Relaxed crystal structures

CeHfNi2 (Amm2), relaxed in r2SCAN:
{"group": "Amm2", "cell": {"a": 4.208, "b": 3.364, "c": 10.053}, "sites": [["Ce", "2a", 0, 0, 0], ["Hf", "2b", 0.5, 0, 0.2756], ["Ni", "2a", 0, 0, 0.7272], ["Ni", "2b", 0.5, 0, 0.5575]]}

YHfNi (P4/nmm), relaxed in r2SCAN:
{"group": "P4/nmm", "origin": 2, "cell": {"a": 4.495, "c": 6.38}, "sites": [["Y", "2c", 0.25, 0.25, 0.3826], ["Hf", "2a", 0.75, 0.25, 0], ["Ni", "2c", 0.25, 0.25, 0.8046]]}

YHfNi (Cmcm), relaxed in r2SCAN:
{"group": "Cmcm", "cell": {"a": 3.422, "b": 20.075, "c": 3.837}, "sites": [["Y", "4c", 0, 0.3127, 0.25], ["Hf", "4c", 0, 0.0661, 0.25], ["Ni", "4c", 0, 0.4579, 0.25]]}
